Relaxed structures from a DFT study of interstitial H in amorphous Ga-Zn oxide (Ga:Zn = 1:2)

They can include metastable forms and reference structures, such as a clean host or a free molecule. Learned potentials proposed many of the starting structures, and made any amorphous part.

A periodic cell (Ga24HO84Zn48, charge -1), relaxed in r2SCAN:
157
Lattice="12.6149 0 0 0 12.6149 0 0 0 12.6149" pbc="T T T"
Ga 9.537 1.135 0.014
Ga 1.188 7.245 0.114
Zn 4 5.811 0.236
Zn 6.208 1.251 0.276
O 11.259 0.579 0.369
O 9.894 2.886 0.583
Zn 11.83 2.549 0.702
O 4.595 12.559 0.665
O 1 3.326 0.768
Zn 6.528 4.155 0.902
O 8.308 5.09 0.911
O 1.423 12.51 0.868
Zn 10.486 6.82 0.958
O 12.293 7.582 1.087
O 9.143 8.171 1.111
O 4.385 9.25 1.137
O 8.145 0.635 1.158
O 2.458 6.686 1.323
O 5.369 5.489 1.444
Ga 3.027 0.222 1.617
Ga 8.021 11.407 1.556
Zn 12.364 0.083 1.814
Zn 4.929 10.871 1.828
O 6.28 2.394 2.146
Zn 3.277 8.316 2.291
O 3.156 1.899 2.458
Ga 1.528 2.844 2.457
O 9.359 10.706 2.582
O 12.521 1.96 2.659
O 6.556 11.251 2.656
Zn 8.682 5.184 2.771
Ga 0.03 8.266 2.751
Ga 9.437 8.818 2.777
O 1.591 9.156 2.837
Zn 8.057 1.98 2.928
O 3.156 11.577 2.972
O 10.229 6.352 3.068
Zn 2.094 6.06 3.17
Ga 4.842 2.28 3.276
Zn 5.152 5.654 3.281
O 11.173 9.033 3.467
O 1.611 4.289 3.574
O 12.493 11.927 3.601
O 3.741 6.975 3.69
Zn 1.474 10.775 3.817
Zn 10.84 10.97 3.773
O 7.077 5.764 3.889
O 8.904 3.571 3.987
O 0.407 6.889 4.021
O 4.606 3.909 4.092
Zn 6.952 12.216 4.25
O 8.494 0.722 4.285
O 5.228 0.794 4.436
Zn 12.345 1.088 4.406
O 8.483 8.566 4.375
Ga 11.341 6.165 4.501
Zn 3.883 11.97 4.704
Ga 7.265 7.306 4.856
O 11.618 4.365 4.997
O 1.122 2.135 5.226
Ga 0.829 3.943 5.198
Zn 3.779 8.104 5.235
Ga 10.173 3.211 5.31
O 3.85 10.078 5.394
Zn 7.708 4.519 5.477
O 5.764 8.036 5.628
O 10.982 1.587 5.733
O 0.709 9.934 5.728
O 10.339 11.061 5.698
Zn 0.598 7.964 5.798
Zn 8.723 9.88 5.849
Zn 9.441 0.254 5.874
Ga 4.751 3.882 5.918
O 7.218 11.127 5.854
Zn 5.678 9.962 6.067
O 2.638 12.386 6.124
O 6.455 3.149 6.153
O 11.334 7.02 6.189
Zn 5.35 1.276 6.324
O 7.734 6.342 6.433
O 2.361 7.504 6.442
Ga 2.253 1.486 6.544
O 3.791 2.462 6.508
O 1.441 4.762 6.687
O 4.516 5.518 6.655
Ga 11.879 10.622 6.697
O 9.194 3.715 6.814
Zn 2.406 10.545 6.773
Ga 2.791 5.925 7.222
Zn 9.377 7.187 7.152
Zn 5.923 6.753 7.256
Zn 7.793 2.427 7.414
Zn 12.026 1.473 7.49
O 12.546 12.15 7.515
O 8.574 0.596 7.606
O 8.715 8.962 7.609
O 5.631 0.344 7.889
Zn 7.106 11.708 7.856
O 1.262 1.982 8.002
Zn 11.87 6.325 7.988
O 5.799 10.154 7.983
O 11.397 9.555 8.105
O 2.718 9.691 8.444
Zn 1.259 3.943 8.589
Zn 10.02 4.143 8.694
O 9.94 6.185 8.664
O 10.709 2.122 8.841
O 5.402 7.737 8.805
O 12.014 4.542 8.932
Ga 4.455 9.387 8.92
O 2.734 5.404 8.999
Zn 7.154 8.935 8.99
Ga 9.714 9.979 8.996
Ga 9.512 0.759 9.237
O 7.083 2.355 9.182
O 10.384 11.743 9.244
Ga 12.205 11.838 9.325
Ga 5.56 1.32 9.439
O 7.979 10.734 9.414
O 0.217 7.165 9.466
O 4.039 2.28 9.6
Zn 2.274 1.418 9.773
O 5.942 4.94 9.913
Zn 12.104 8.855 9.939
Zn 4.145 4.186 10.05
Zn 2.196 6.859 10.212
Zn 2.192 10.285 10.248
O 0.066 0.698 10.29
Zn 12.024 2.519 10.343
Zn 9.361 6.942 10.328
O 1.358 3.081 10.41
Ga 7.128 3.665 10.449
O 8.893 4.2 10.464
Zn 5.905 6.766 10.514
O 10.116 8.864 10.485
O 0.282 10.573 10.462
Zn 12.016 5.623 10.598
O 7.598 7.786 10.643
O 2.617 12.287 10.627
O 4.287 10.029 10.674
O 5.965 0.258 10.936
O 8.88 0.76 10.96
Zn 7.618 11.803 10.996
O 4.14 6.954 11.279
Zn 4.351 11.903 11.364
O 1.882 8.44 11.498
H 11.571 3.43 11.575
O 1.046 5.717 11.656
Zn 0.921 12.365 11.7
O 10.479 5.931 11.823
Ga 1.809 4.01 11.909
O 3.587 4.162 11.934
Zn 3.898 8.694 12.034
Zn 8.583 8.951 12.008
O 6.737 2.931 12.079
Ga 9.409 4.394 12.232
O 7.847 10.655 12.515

A periodic cell (Ga24HO84Zn48, charge -1), relaxed in HSE06:
157
Lattice="12.6149 0 0 0 12.6149 0 0 0 12.6149" pbc="T T T"
Ga 9.54 1.138 0.008
Ga 1.186 7.24 0.114
Zn 3.996 5.809 0.233
Zn 6.212 1.256 0.277
O 11.252 0.586 0.377
O 9.9 2.887 0.561
Zn 11.828 2.549 0.715
O 4.589 12.555 0.664
O 1 3.329 0.771
Zn 6.534 4.152 0.909
O 8.315 5.07 0.925
O 1.433 12.514 0.857
Zn 10.487 6.825 0.964
O 8.152 0.635 1.15
O 12.294 7.584 1.08
O 9.132 8.163 1.125
O 4.377 9.249 1.136
O 2.448 6.683 1.324
O 5.364 5.482 1.439
Ga 3.028 0.225 1.615
Ga 8.025 11.415 1.555
Zn 12.38 0.09 1.803
Zn 4.935 10.869 1.813
O 6.282 2.387 2.155
Zn 3.267 8.313 2.283
O 3.16 1.898 2.455
Ga 1.537 2.848 2.451
O 9.358 10.707 2.577
O 6.56 11.254 2.646
O 12.537 1.96 2.656
Ga 0.019 8.26 2.742
Zn 8.69 5.191 2.782
Ga 9.425 8.828 2.777
O 1.575 9.151 2.827
Zn 8.059 1.98 2.939
O 3.144 11.586 2.969
O 10.246 6.336 3.074
Zn 2.091 6.059 3.172
Ga 4.844 2.275 3.279
Zn 5.156 5.654 3.272
O 11.165 9.027 3.451
O 1.618 4.283 3.577
O 12.479 11.928 3.588
O 3.74 6.977 3.684
Zn 1.459 10.778 3.783
Zn 10.839 10.956 3.779
O 7.078 5.77 3.893
O 8.909 3.572 4
O 0.404 6.893 4.014
O 4.617 3.903 4.091
Zn 6.947 12.207 4.249
O 8.487 0.713 4.284
O 5.222 0.792 4.44
Zn 12.342 1.092 4.397
O 8.479 8.562 4.374
Ga 11.352 6.16 4.506
Zn 3.87 11.971 4.699
Ga 7.266 7.305 4.86
O 11.624 4.362 4.998
O 1.116 2.129 5.233
Ga 0.832 3.934 5.195
Zn 3.783 8.096 5.235
Ga 10.178 3.218 5.319
O 3.858 10.076 5.385
Zn 7.709 4.515 5.481
O 5.767 8.026 5.631
O 10.98 1.592 5.726
O 0.7 9.937 5.734
O 10.343 11.058 5.7
Zn 0.601 7.967 5.792
Zn 9.443 0.256 5.87
Ga 4.751 3.883 5.913
Zn 8.726 9.878 5.853
O 7.215 11.115 5.851
Zn 5.677 9.948 6.079
O 2.656 12.395 6.141
O 6.45 3.154 6.161
O 11.342 7.011 6.19
Zn 5.33 1.287 6.329
O 7.735 6.341 6.43
O 2.36 7.49 6.435
Ga 2.251 1.489 6.545
O 3.78 2.473 6.497
O 1.445 4.751 6.678
O 4.509 5.51 6.658
Ga 11.878 10.625 6.705
O 9.197 3.714 6.818
Zn 2.413 10.541 6.757
Ga 2.784 5.915 7.217
Zn 9.373 7.181 7.159
Zn 5.917 6.743 7.253
Zn 7.79 2.429 7.42
Zn 12.025 1.47 7.49
O 12.537 12.149 7.524
O 8.582 0.601 7.606
O 8.724 8.961 7.615
Zn 7.105 11.71 7.847
O 5.648 0.361 7.889
O 1.264 1.981 8
Zn 11.86 6.329 8.004
O 5.799 10.159 7.989
O 11.397 9.567 8.113
O 2.739 9.685 8.429
Zn 1.254 3.944 8.589
Zn 10.019 4.144 8.703
O 9.936 6.189 8.672
O 10.71 2.115 8.842
O 5.425 7.748 8.802
O 12.009 4.543 8.932
Ga 4.466 9.384 8.923
O 2.725 5.408 8.993
Zn 7.163 8.943 8.995
Ga 9.716 9.981 9.003
Ga 9.518 0.754 9.235
O 7.083 2.366 9.187
O 10.386 11.742 9.25
Ga 12.2 11.839 9.33
Ga 5.571 1.323 9.442
O 7.986 10.742 9.408
O 0.203 7.167 9.482
O 4.051 2.279 9.597
Zn 2.283 1.427 9.769
O 5.942 4.94 9.923
Zn 12.097 8.862 9.951
Zn 4.146 4.184 10.059
Zn 2.181 6.854 10.216
Zn 2.206 10.302 10.212
O 0.061 0.69 10.299
Zn 12.029 2.511 10.339
Zn 9.365 6.957 10.334
O 1.359 3.08 10.41
Ga 7.126 3.668 10.454
O 8.887 4.2 10.472
Zn 5.904 6.769 10.512
O 10.115 8.874 10.491
O 0.298 10.578 10.454
Zn 12.012 5.612 10.608
O 2.623 12.292 10.616
O 7.6 7.792 10.653
O 4.281 10.03 10.668
O 5.967 0.258 10.934
O 8.89 0.756 10.956
Zn 7.627 11.803 10.995
O 4.144 6.959 11.283
Zn 4.353 11.907 11.359
O 1.876 8.432 11.504
H 11.578 3.456 11.57
O 1.041 5.713 11.662
Zn 0.932 12.34 11.689
O 10.469 5.934 11.829
Ga 1.798 4.008 11.907
O 3.57 4.165 11.934
Zn 3.881 8.699 12.029
Zn 8.562 8.949 12.026
O 6.718 2.936 12.074
Ga 9.409 4.397 12.233
O 7.847 10.661 12.519

A periodic cell (Ga24HO84Zn48, charge +1), relaxed in r2SCAN:
157
Lattice="12.6149 0 0 0 12.6149 0 0 0 12.6149" pbc="T T T"
Ga 1.261 7.198 0.167
Zn 6.223 1.129 0.332
Zn 4.087 5.817 0.25
O 11.238 0.521 0.635
O 4.567 12.525 0.649
Zn 12.025 2.356 0.831
O 1.065 3.365 0.86
O 1.449 12.537 0.888
O 8.284 0.774 1.004
Zn 10.579 6.838 1.024
Zn 6.636 4.032 1.08
O 8.573 4.238 1.087
O 12.355 7.616 1.08
O 9.112 8.077 1.124
O 4.42 9.217 1.166
O 5.52 5.473 1.394
O 2.53 6.618 1.36
Ga 8.147 11.514 1.506
Ga 3.049 0.186 1.67
Zn 5.01 10.841 1.786
Zn 12.458 12.539 1.93
O 6.299 2.282 2.098
Zn 3.32 8.287 2.333
O 3.215 1.872 2.497
Ga 1.61 2.839 2.546
O 6.605 11.473 2.504
O 9.384 10.707 2.577
O 0.012 1.905 2.726
Zn 8.777 5.098 2.816
Ga 0.052 8.267 2.762
Ga 9.4 8.825 2.754
Zn 8.129 1.92 2.892
O 1.635 9.107 2.905
O 10.294 6.253 3.014
O 3.185 11.551 3.016
Zn 5.196 5.634 3.236
Zn 2.122 6.018 3.217
Ga 4.897 2.214 3.314
O 11.154 8.985 3.434
O 1.701 4.242 3.713
O 3.791 6.922 3.705
O 12.531 11.839 3.703
O 7.141 5.731 3.834
Zn 10.846 10.907 3.829
Zn 1.549 10.713 3.917
O 8.899 3.478 4.023
O 0.418 6.849 4.003
O 4.739 3.875 4.08
O 8.56 0.615 4.192
Zn 6.969 12.169 4.242
O 8.46 8.531 4.357
O 5.275 0.764 4.492
Zn 12.37 1.014 4.455
Ga 11.348 6.147 4.503
Zn 3.899 11.958 4.749
Ga 7.24 7.266 4.839
O 11.608 4.343 5.007
Ga 10.192 3.156 5.321
Ga 0.799 3.898 5.281
Zn 3.769 8.047 5.266
O 1.053 2.086 5.375
Zn 7.681 4.457 5.439
O 3.803 10.033 5.401
O 5.753 7.991 5.638
O 10.969 1.524 5.735
Zn 0.626 7.955 5.709
Zn 9.428 0.203 5.839
O 0.708 9.908 5.765
O 10.346 11.001 5.752
O 7.206 11.067 5.825
Ga 4.758 3.867 5.921
Zn 8.721 9.822 5.86
Zn 5.648 9.923 6.049
O 11.243 7.113 6.104
O 6.459 3.136 6.221
O 2.688 12.381 6.194
Zn 5.351 1.266 6.385
O 7.649 6.257 6.419
O 2.326 7.434 6.433
O 3.785 2.453 6.495
Ga 2.263 1.468 6.636
O 4.438 5.471 6.694
O 9.225 3.731 6.816
O 1.342 4.675 6.815
Zn 2.388 10.545 6.808
Ga 11.878 10.56 6.766
Zn 9.268 7.06 7.095
Ga 2.698 5.857 7.238
Zn 5.851 6.698 7.283
O 8.51 0.569 7.542
Zn 12.065 1.39 7.472
Zn 7.825 2.443 7.467
O 8.697 8.871 7.611
O -0.001 12.061 7.6
Zn 7.082 11.683 7.833
O 5.662 0.383 7.975
Zn 11.699 7.316 8.037
O 5.751 10.186 7.957
O 1.275 1.94 8.12
O 11.413 9.347 8.094
Zn 10.214 4.244 8.451
O 2.677 9.661 8.467
O 10.068 6.254 8.641
O 10.676 2.034 8.721
Zn 1.114 3.931 8.717
O 5.372 7.779 8.796
Zn 7.115 8.915 8.948
Ga 4.427 9.421 8.918
O 2.619 5.411 9.045
Ga 9.701 9.85 8.998
Ga 9.529 0.65 9.112
O 10.384 11.611 9.059
O 7.153 2.428 9.27
O 11.895 4.288 9.4
O 7.97 10.67 9.39
Ga 12.167 11.852 9.402
Ga 5.631 1.371 9.504
O 4.112 2.352 9.638
O 0.195 7.265 9.591
O 5.824 5.076 9.721
Zn 2.367 1.5 9.806
Zn 4.05 4.291 9.91
Zn 2.18 10.349 10.225
Zn 11.88 2.523 10.338
Ga 7.01 3.878 10.344
Zn 9.223 6.75 10.326
Zn 2.204 6.914 10.25
Zn 12.101 8.897 10.351
O 12.336 0.659 10.521
Zn 5.853 6.853 10.518
O 10.115 8.809 10.536
O 0.29 10.619 10.547
O 1.294 2.98 10.581
O 8.666 4.582 10.567
Zn 12.037 5.763 10.619
O 7.583 7.771 10.648
O 2.58 12.359 10.608
O 4.245 10.078 10.676
O 8.926 0.639 10.845
O 6.002 0.291 11.012
Zn 7.611 11.736 10.959
O 4.111 6.989 11.312
Zn 4.326 11.948 11.351
O 1.852 8.457 11.557
O 1.101 5.696 11.681
Zn 0.931 12.46 11.723
O 6.176 3.095 11.949
H 5.203 3.341 11.918
O 3.677 4.153 11.9
O 10.525 5.924 11.915
Ga 1.873 4 11.967
Zn 8.614 8.92 12.014
O 10.597 2.801 12.107
Zn 3.856 8.753 12.054
Ga 9.556 4.351 12.158
Ga 9.727 1.057 12.412
O 7.963 10.673 12.509

A periodic cell (Ga24HO84Zn48, charge +1), relaxed in HSE06:
157
Lattice="12.6149 0 0 0 12.6149 0 0 0 12.6149" pbc="T T T"
Zn 4.076 5.83 0.239
Ga 1.218 7.114 0.211
Zn 6.226 1.136 0.329
O 4.572 12.521 0.647
O 11.207 0.529 0.659
Zn 12.003 2.361 0.845
O 1.071 3.331 0.849
O 1.466 12.548 0.863
O 8.27 0.762 0.991
Zn 6.624 4.034 1.078
O 8.563 4.232 1.114
Zn 10.547 6.817 1.054
O 12.328 7.555 1.123
O 9.098 8.072 1.147
O 4.343 9.233 1.119
O 5.516 5.484 1.379
O 2.515 6.579 1.377
Ga 8.143 11.508 1.504
Ga 3.056 0.189 1.66
Zn 5.015 10.816 1.753
Zn 12.477 12.544 1.898
O 6.295 2.285 2.104
Zn 3.298 8.272 2.313
O 3.22 1.869 2.493
Ga 1.615 2.833 2.535
O 6.603 11.429 2.5
O 9.376 10.701 2.574
O 0.02 1.905 2.72
Zn 8.768 5.093 2.841
Ga 0.03 8.243 2.778
Ga 9.383 8.829 2.767
Zn 8.121 1.921 2.897
O 1.608 9.087 2.891
O 10.289 6.233 3.05
O 3.158 11.559 3.003
Zn 5.199 5.636 3.222
Zn 2.123 6.012 3.245
Ga 4.897 2.213 3.318
O 11.137 8.976 3.435
O 1.696 4.227 3.708
O 3.795 6.93 3.696
O 12.514 11.84 3.671
O 7.132 5.737 3.849
Zn 10.842 10.896 3.824
Zn 1.522 10.712 3.857
O 8.896 3.473 4.041
O 0.41 6.841 4.023
O 4.744 3.873 4.08
O 8.548 0.607 4.182
Zn 6.971 12.145 4.232
Zn 12.359 1.013 4.434
O 8.453 8.529 4.372
O 5.28 0.761 4.485
Ga 11.348 6.141 4.529
Zn 3.899 11.958 4.719
Ga 7.243 7.261 4.857
O 11.61 4.336 5.019
Ga 10.195 3.154 5.322
Ga 0.799 3.885 5.273
Zn 3.785 8.043 5.263
O 1.037 2.075 5.375
Zn 7.682 4.453 5.449
O 3.849 10.034 5.367
O 10.963 1.521 5.717
Zn 0.624 7.952 5.722
O 5.76 7.975 5.662
O 0.703 9.91 5.748
O 10.354 11.007 5.746
Zn 9.421 0.202 5.83
O 7.221 11.059 5.829
Ga 4.759 3.866 5.917
Zn 8.739 9.816 5.883
O 11.249 7.096 6.13
Zn 5.67 9.908 6.07
O 6.455 3.14 6.231
O 2.714 12.39 6.183
Zn 5.342 1.269 6.382
O 7.661 6.252 6.427
O 2.334 7.425 6.422
O 3.78 2.453 6.468
Ga 2.265 1.467 6.614
O 4.437 5.457 6.709
Zn 2.407 10.534 6.727
O 9.236 3.728 6.816
O 1.356 4.667 6.795
Ga 11.884 10.57 6.757
Zn 9.278 7.054 7.104
Ga 2.696 5.853 7.233
Zn 5.854 6.68 7.298
O 8.524 0.582 7.545
Zn 12.075 1.383 7.453
Zn 7.826 2.449 7.479
O 8.728 8.865 7.634
O 0.001 12.061 7.602
Zn 7.101 11.686 7.834
O 5.696 0.404 7.975
O 5.776 10.19 7.974
O 1.288 1.944 8.098
Zn 11.666 7.37 8.093
O 11.421 9.367 8.077
Zn 10.245 4.261 8.416
O 2.727 9.671 8.389
O 10.697 2.019 8.71
Zn 1.112 3.938 8.702
O 10.057 6.255 8.667
O 5.402 7.79 8.803
Ga 4.451 9.412 8.911
O 2.606 5.413 9.036
Zn 7.151 8.923 8.962
Ga 9.748 9.839 9.03
Ga 9.547 0.648 9.107
O 10.393 11.612 9.06
O 7.16 2.461 9.282
O 11.897 4.28 9.392
O 8.006 10.672 9.392
Ga 12.162 11.857 9.401
Ga 5.656 1.385 9.503
O 4.153 2.385 9.615
O 0.179 7.255 9.62
Zn 2.409 1.554 9.766
O 5.822 5.111 9.757
Zn 4.052 4.321 9.911
Zn 2.23 10.544 10.02
Zn 11.887 2.511 10.322
Zn 2.154 6.889 10.276
Ga 6.988 3.896 10.363
Zn 9.192 6.707 10.356
O 12.323 0.649 10.536
Zn 5.833 6.894 10.546
Zn 12.216 8.885 10.513
O 0.367 10.648 10.508
O 1.297 2.973 10.566
O 8.624 4.607 10.629
Zn 12.012 5.747 10.626
O 10.187 8.839 10.577
O 4.188 10.093 10.649
O 2.623 12.43 10.583
O 7.597 7.786 10.665
O 8.942 0.643 10.835
O 6.016 0.295 11.003
Zn 7.637 11.738 10.957
O 4.064 7.024 11.31
Zn 4.35 11.95 11.351
O 1.711 8.4 11.61
O 1.069 5.644 11.698
Zn 0.966 12.459 11.694
H 5.182 3.348 11.922
O 3.668 4.158 11.896
O 10.512 5.907 11.938
O 6.151 3.099 11.952
Ga 1.872 3.972 11.962
Zn 3.691 8.792 12.022
Zn 8.651 8.928 12.023
O 10.579 2.801 12.12
Ga 9.542 4.344 12.188
Ga 9.72 1.057 12.41
O 7.972 10.675 12.508

A periodic cell (Ga24HO84Zn48, charge +1), relaxed in r2SCAN:
157
Lattice="12.6149 0 0 0 12.6149 0 0 0 12.6149" pbc="T T T"
Ga 1.263 7.194 0.132
Zn 6.233 1.207 0.26
Zn 4.079 5.725 0.338
O 11.322 0.482 0.502
O 4.584 12.528 0.654
Zn 12.034 2.353 0.801
O 1.059 3.372 0.841
Zn 6.612 3.982 0.927
O 1.449 12.508 0.918
O 8.582 4.351 1.026
Zn 10.568 6.805 1.012
O 12.348 7.631 1.029
O 8.367 0.772 1.085
O 9.132 8.082 1.134
O 4.423 9.21 1.13
O 2.519 6.608 1.331
O 5.529 5.395 1.437
Ga 8.155 11.537 1.555
Ga 3.061 0.173 1.671
Zn 5.037 10.832 1.751
Zn 12.433 12.554 1.928
O 6.304 2.274 2.133
Zn 3.324 8.287 2.304
O 3.204 1.865 2.494
Ga 1.603 2.833 2.529
O 6.61 11.433 2.541
O 9.395 10.701 2.601
O 12.603 1.911 2.704
Ga 0.052 8.261 2.72
Zn 8.755 5.101 2.783
Ga 9.415 8.819 2.767
Zn 8.116 1.934 2.913
O 1.635 9.103 2.876
O 10.291 6.253 3
O 3.189 11.537 3.019
Zn 2.123 6.017 3.202
Ga 4.892 2.216 3.312
Zn 5.199 5.581 3.266
O 11.173 8.983 3.432
O 1.676 4.247 3.686
O 3.797 6.913 3.67
O 12.531 11.855 3.702
O 7.14 5.722 3.839
Zn 10.862 10.904 3.833
Zn 1.545 10.713 3.887
O 8.919 3.496 4.029
O 0.417 6.843 3.959
O 4.668 3.855 4.12
O 8.532 0.632 4.227
Zn 6.937 12.195 4.257
O 8.462 8.524 4.364
O 5.24 0.767 4.515
Zn 12.371 1.034 4.453
Ga 11.352 6.142 4.479
Ga 7.232 7.261 4.831
Zn 3.88 11.947 4.755
O 11.622 4.351 5.024
Zn 3.767 8.048 5.221
O 1.105 2.085 5.328
Ga 0.813 3.895 5.272
Ga 10.193 3.184 5.353
Zn 7.677 4.447 5.428
O 3.791 10.021 5.406
O 5.743 7.982 5.633
O 10.979 1.542 5.743
Zn 0.608 7.963 5.659
O 10.339 11.008 5.749
Zn 9.431 0.214 5.844
Zn 8.703 9.841 5.842
O 0.711 9.912 5.752
O 7.179 11.071 5.832
Ga 4.742 3.845 5.957
Zn 5.636 9.913 6.039
O 11.259 7.138 6.063
O 6.451 3.113 6.186
O 2.69 12.363 6.221
Zn 5.345 1.257 6.402
O 7.634 6.251 6.413
O 2.312 7.434 6.372
Ga 2.266 1.457 6.631
O 3.792 2.457 6.641
O 4.448 5.467 6.713
Ga 11.88 10.566 6.742
O 9.207 3.735 6.839
O 1.383 4.649 6.816
Zn 2.393 10.512 6.822
Zn 9.221 7.068 7.099
Ga 2.704 5.878 7.198
Zn 5.859 6.702 7.289
Zn 7.819 2.435 7.436
O 8.488 0.549 7.545
Zn 12.034 1.395 7.485
O 8.69 8.894 7.599
O 12.607 12.061 7.58
Zn 7.033 11.689 7.824
O 5.556 0.339 7.996
Zn 11.653 7.343 7.978
O 5.732 10.154 7.952
O 1.252 1.933 8.095
O 11.4 9.378 8.089
O 2.665 9.588 8.486
Zn 10.042 4.256 8.604
O 10.048 6.308 8.635
Zn 1.085 3.933 8.692
O 10.656 2.001 8.752
O 5.413 7.743 8.839
Zn 7.117 8.939 8.936
Ga 4.43 9.37 8.927
O 2.595 5.574 9.031
Ga 9.685 9.892 8.976
Ga 9.49 0.64 9.126
O 10.398 11.632 9.11
O 7.067 2.391 9.188
O 11.852 4.294 9.349
O 7.964 10.702 9.368
Ga 12.191 11.858 9.383
Ga 5.644 1.282 9.543
O 0.074 7.311 9.579
Zn 2.104 1.375 9.848
O 5.964 5.074 9.8
O 4.051 2.176 9.935
Zn 1.975 7.054 10.092
Zn 4.096 4.99 10.154
Zn 11.834 2.53 10.332
Zn 9.317 6.882 10.33
Zn 12.03 8.956 10.324
Zn 2.196 10.306 10.258
O 12.547 0.698 10.417
Ga 7.058 3.749 10.403
O 8.791 4.414 10.386
O 1.248 3.03 10.529
O 10.096 8.88 10.539
Zn 11.973 5.744 10.578
Zn 6.042 6.866 10.588
O 0.282 10.626 10.567
O 7.661 7.848 10.669
O 4.279 10.013 10.683
O 2.568 12.274 10.655
H 4.08 2.629 10.805
O 8.92 0.634 10.867
O 6.002 0.188 11.003
Zn 7.634 11.71 10.984
O 4.279 6.85 11.357
Zn 4.321 11.891 11.379
O 1.931 8.421 11.507
O 1.027 5.724 11.638
Zn 0.873 12.337 11.778
Ga 1.798 4.039 11.927
O 3.596 4.15 11.85
O 10.465 5.952 11.863
O 6.578 2.914 11.962
Zn 3.954 8.635 12.016
O 10.607 2.798 12.101
Ga 9.525 4.339 12.082
Zn 8.639 8.963 12.068
Ga 9.726 1.059 12.434
O 7.972 10.694 12.555

A periodic cell (Ga24HO84Zn48, charge +1), relaxed in HSE06:
157
Lattice="12.6149 0 0 0 12.6149 0 0 0 12.6149" pbc="T T T"
Ga 1.276 7.188 0.094
Zn 6.019 1.27 0.222
Zn 4.102 5.7 0.333
O 11.444 0.462 0.406
O 4.56 12.503 0.65
Zn 12.089 2.363 0.789
O 1.115 3.377 0.827
O 1.475 12.48 0.906
Zn 6.656 3.955 0.958
O 8.608 4.344 1.037
Zn 10.586 6.813 1.017
O 12.361 7.65 0.977
O 4.437 9.22 1.111
O 8.59 0.774 1.196
O 9.134 8.077 1.152
O 2.535 6.622 1.291
O 5.538 5.351 1.439
Ga 8.211 11.576 1.591
Ga 3.058 0.138 1.696
Zn 5.147 10.812 1.67
Zn 12.467 12.553 1.913
O 6.318 2.219 2.111
Zn 3.316 8.31 2.279
O 3.234 1.851 2.473
Ga 1.644 2.827 2.513
O 6.642 11.471 2.534
O 9.394 10.668 2.631
O 0.022 1.914 2.677
Ga 0.068 8.253 2.676
Zn 8.799 5.092 2.8
Ga 9.423 8.796 2.79
O 1.628 9.124 2.841
Zn 8.179 1.901 2.893
O 10.328 6.247 3.004
O 3.13 11.552 3.066
Zn 2.151 6.008 3.158
Ga 4.918 2.189 3.304
Zn 5.221 5.577 3.259
O 11.192 8.96 3.409
O 3.821 6.924 3.629
O 1.717 4.234 3.674
O 12.493 11.869 3.688
O 7.164 5.718 3.848
Zn 10.868 10.868 3.849
O 0.462 6.83 3.867
Zn 1.502 10.716 3.881
O 8.937 3.49 4.036
O 4.712 3.832 4.106
O 8.508 0.642 4.277
Zn 6.935 12.187 4.28
Zn 12.359 1.054 4.43
O 8.479 8.489 4.39
O 5.235 0.751 4.516
Ga 11.42 6.151 4.466
Ga 7.239 7.242 4.848
Zn 3.865 11.941 4.771
O 11.641 4.347 5.003
Ga 0.829 3.883 5.246
Zn 3.792 8.056 5.181
O 1.117 2.077 5.298
Ga 10.205 3.202 5.367
Zn 7.664 4.404 5.409
O 3.815 10.021 5.426
Zn 0.659 7.958 5.628
O 5.756 7.979 5.633
O 10.979 1.555 5.74
O 0.715 9.926 5.751
O 10.333 10.988 5.759
Zn 9.439 0.208 5.862
Ga 4.739 3.829 5.94
Zn 8.708 9.812 5.862
O 7.187 11.049 5.851
O 11.495 7.137 6.031
Zn 5.646 9.898 6.08
O 6.438 3.096 6.195
O 2.357 7.436 6.341
O 2.707 12.364 6.262
Zn 5.317 1.259 6.398
O 7.541 6.199 6.431
Ga 2.253 1.455 6.619
O 3.772 2.458 6.616
O 4.422 5.441 6.692
Ga 11.874 10.548 6.743
O 9.205 3.737 6.846
O 1.393 4.633 6.792
Zn 2.399 10.5 6.818
Ga 2.689 5.875 7.166
Zn 5.772 6.703 7.287
Zn 7.809 2.43 7.444
Zn 8.883 7.016 7.418
Zn 12.013 1.388 7.488
O 8.497 0.555 7.568
O 12.571 12.051 7.577
O 8.638 8.91 7.658
Zn 7.029 11.699 7.825
Zn 11.549 7.355 7.937
O 5.556 0.343 7.987
O 5.712 10.166 7.989
O 1.23 1.936 8.068
O 11.344 9.395 8.097
O 2.646 9.565 8.492
Zn 10.018 4.219 8.642
Zn 1.073 3.927 8.663
O 10.003 6.305 8.704
O 10.641 2.003 8.764
O 5.412 7.752 8.85
Ga 4.405 9.359 8.932
O 2.588 5.628 9.002
Zn 7.075 9.008 9.019
Ga 9.659 9.927 9.011
Ga 9.48 0.648 9.155
O 7.032 2.392 9.189
O 10.389 11.648 9.158
O 11.845 4.298 9.326
O 7.954 10.755 9.402
Ga 12.185 11.857 9.377
Ga 5.61 1.286 9.527
O 12.605 7.32 9.559
Zn 2.066 1.361 9.836
O 5.978 5.082 9.8
O 4.011 2.144 9.915
Zn 1.886 7.099 10.007
Zn 4.094 5.097 10.148
Zn 11.843 2.534 10.321
Zn 12 8.971 10.315
Zn 2.181 10.306 10.256
O 12.579 0.708 10.368
Ga 7.037 3.737 10.411
O 8.786 4.339 10.411
Zn 9.361 6.956 10.429
O 1.24 3.044 10.509
Zn 11.964 5.734 10.565
Zn 6.086 6.86 10.595
O 10.075 8.922 10.573
O 0.262 10.627 10.562
H 4.034 2.683 10.731
O 7.665 7.888 10.705
O 4.276 10.009 10.678
O 2.537 12.258 10.652
O 8.932 0.666 10.904
O 5.961 0.205 10.998
Zn 7.623 11.771 11.023
O 4.342 6.847 11.386
Zn 4.287 11.885 11.355
O 1.94 8.406 11.466
O 1.016 5.722 11.615
O 3.596 4.162 11.796
Zn 0.824 12.328 11.784
Ga 1.807 4.049 11.896
O 10.454 5.942 11.867
O 6.529 2.925 11.967
Zn 3.958 8.624 11.999
O 10.649 2.804 12.119
Ga 9.535 4.318 12.09
Zn 8.612 9.009 12.126
Ga 9.808 1.049 12.444
O 7.962 10.745 12.592
